Relaxed surfaces of InLiSn (F-43m)

Miller indices refer to the conventional cell with roughly a = 6.7 Å. A slab's termination, or an adsorbate's site, needn't be the most stable one. Unless it was free, the lattice is the bulk crystal's, which may come from another functional.

A (111) slab (4 In, 4 Li and 4 Sn atoms), relaxed in r2SCAN with the first 6 atoms held:
12
Lattice="4.7533 0 0 -2.3767 4.1165 0 0 0 27.9238" pbc="T T F"
Li 2.377 1.372 11.051
Sn 0 0 12.021
In 0 2.744 12.992
Li 0 0 14.932
Sn 0 2.744 15.902
In 2.377 1.372 16.873
Li 0 2.744 7.272
Sn 2.377 1.372 8.05
In 0 0 9.098
Li 0 2.744 18.76
Sn 2.377 1.372 19.901
In 0 0 20.596

A (111) slab (8 In, 8 Li and 8 Sn atoms), relaxed in r2SCAN with the first 10 atoms held:
24
Lattice="4.7533 0 0 0 8.233 0 0 0 29.8643" pbc="T T F"
Li 0 0 12.992
Li 2.377 4.117 12.992
Sn 0 2.744 13.962
Sn 2.377 6.861 13.962
In 2.377 1.372 14.932
In 0 5.489 14.932
Li 0 2.744 16.873
Li 2.377 6.861 16.873
Sn 2.377 1.372 17.843
Sn 0 5.489 17.843
In 0 2.446 7.938
Li 0 5.608 9.177
Sn 2.377 4.051 9.818
Sn 0 0.086 9.97
In 2.377 6.799 10.985
In 0 2.879 11.129
Li 2.377 1.323 11.426
In 0 8.222 18.899
In 2.377 4.14 18.969
Li 2.377 1.412 20.733
Li 0 5.393 20.707
Sn 0 0.166 21.85
Sn 2.377 3.939 21.923
In 2.377 6.756 21.888

A (110) slab (7 In, 7 Li and 7 Sn atoms), relaxed in r2SCAN:
21
Lattice="4.7533 0 0 0 6.7222 0 0 0 28.6" pbc="T T F"
Sn 2.377 1.754 6.895
Li 0 3.387 7.106
In 0 0.359 7.65
In 2.377 3.236 9.463
Li 2.377 6.697 9.487
Sn 0 4.946 9.551
Sn 2.377 1.637 11.908
Li 0 3.314 11.93
In 0 6.681 11.925
In 2.377 3.297 14.3
Sn 0 4.987 14.3
Li 2.377 6.689 14.3
Sn 2.377 1.637 16.692
Li 0 3.314 16.67
In 0 6.681 16.675
Sn 0 4.946 19.049
In 2.377 3.236 19.137
Li 2.377 6.697 19.113
In 0 0.359 20.95
Li 0 3.387 21.494
Sn 2.377 1.754 21.705

A (331) slab (10 In, 10 Li and 10 Sn atoms), relaxed in r2SCAN with the first 12 atoms held:
30
Lattice="4.7533 0 0 2.3767 10.3596 0 0 0 28.9908" pbc="T T F"
Li 4.753 4.362 11.797
Sn 2.377 2.726 12.182
In 4.753 1.09 12.568
Li 2.377 8.179 13.339
Sn 4.753 6.543 13.724
In 2.377 4.907 14.11
Li 2.377 1.636 14.881
Sn 0 0 15.266
In 4.753 8.724 15.652
Li 4.753 5.452 16.423
Sn 2.377 3.817 16.809
In 4.753 2.181 17.194
Li 4.753 3.419 7.112
Sn 2.377 1.753 7.297
In 4.753 0.567 8.325
Li 2.377 6.971 8.76
Sn 4.753 5.476 8.996
In 2.377 3.808 9.471
Li 2.377 0.596 10.176
Sn 2.377 9.238 10.649
In 4.753 7.563 10.968
Li 2.377 9.252 17.907
Sn 4.753 7.593 18.387
In 2.377 5.935 18.828
Li 2.377 2.811 19.564
Sn 4.753 1.056 19.966
In 4.753 9.865 20.135
Li 4.753 6.766 21.215
In 4.753 3.613 21.276
Sn 2.377 5.144 21.672

A (210) slab (20 In, 20 Li and 20 Sn atoms), relaxed in r2SCAN:
60
Lattice="6.7222 0 0 0 15.0314 0 0 0 29.3714" pbc="T T F"
Sn 5.772 2.889 7.204
Li 3.629 0.144 7.951
Sn 5.195 12.782 8.323
Sn 1.504 5.079 8.362
Li 5.053 5.556 8.364
In 6.502 0.392 8.456
In 1.936 8.01 8.654
Li 3.406 10.663 9.25
In 3.625 3.044 9.319
In 6.719 10.466 9.416
Li 0.38 3.068 9.916
Sn 4.902 8.159 9.917
Sn 2.002 0.729 10.231
Li 0.127 13.426 10.795
In 3.646 13.402 10.814
Li 3.215 5.826 10.9
In 0.085 6.022 10.866
Sn 1.78 11.222 11.641
Sn 5.109 3.8 11.748
Li 6.659 8.943 12.249
In 3.456 8.974 12.354
In 0.134 1.494 12.473
Li 3.513 1.514 12.541
Sn 1.71 6.784 13.169
Sn 5.192 14.252 13.156
In 0.157 12.033 13.932
Li 3.436 12.041 13.886
Li 0.085 4.509 13.988
In 3.398 4.515 13.96
Sn 5.138 9.78 14.613
Sn 1.777 2.245 14.758
In 0.036 7.51 15.411
Li 3.446 7.516 15.383
In 3.518 15.023 15.439
Li 0.075 15.016 15.486
Sn 5.072 5.241 16.203
Sn 1.831 12.804 16.216
Li 0.152 10.511 16.83
In 3.495 10.531 16.898
In 0.095 3.051 17.018
Li 3.298 3.082 17.122
Sn 1.748 8.225 17.623
Sn 5.141 0.803 17.73
In 3.446 6.003 18.506
Li 6.576 6.2 18.471
Li 3.488 13.63 18.577
In 0.285 13.655 18.557
Sn 5.363 11.296 19.14
Sn 1.541 3.866 19.454
Li 3.741 8.957 19.455
In 3.358 1.559 19.955
Li 0.045 1.362 20.122
In 0.264 8.981 20.052
In 5.297 4.015 20.718
In 3.141 11.633 20.916
Li 1.692 6.469 21.007
Sn 4.865 6.946 21.01
Sn 1.834 14.274 21.048
Li 0.268 11.881 21.42
Sn 2.41 9.136 22.167

A (310) slab (10 In, 10 Li and 10 Sn atoms), relaxed in r2SCAN:
30
Lattice="6.7222 0 0 0 10.6288 0 0 0 23.9059" pbc="T T F"
Sn 2.437 5.722 7.015
In 5.438 0.691 7.912
Sn 4.975 8.305 7.942
Li 1.902 8.629 7.907
In 3.48 3.274 8.343
Li 0.443 3.426 8.255
Sn 1.701 0.919 9.053
In 0.296 6.324 9.081
Li 3.709 6.409 9.646
Li 6.665 9.376 10.349
In 3.544 9.521 10.304
Sn 5.349 4.226 10.401
Li 3.432 2.039 11.253
In 0.259 2.039 11.38
Sn 1.763 7.429 11.419
Sn 5.124 0.011 12.487
In 3.62 5.401 12.526
Li 0.071 5.401 12.652
Sn 1.988 3.214 13.505
In 0.183 8.548 13.602
Li 3.304 8.693 13.557
Li 0.348 1.031 14.26
In 3.658 1.116 14.825
Sn 5.062 6.521 14.853
In 0.119 4.166 15.563
Li 3.804 4.014 15.651
In 2.076 6.749 15.994
Li 5.263 9.439 15.999
Sn 1.614 9.764 15.964
Sn 5.798 1.719 16.891
